Relaxed crystal structures

BAs (P63mc), relaxed in r2SCANh:
{"group": "P6_3mc", "cell": {"a": 3.36, "c": 5.561}, "sites": [["B", "2b", "1/3", "2/3", 0], ["As", "2b", "1/3", "2/3", 0.3743]]}
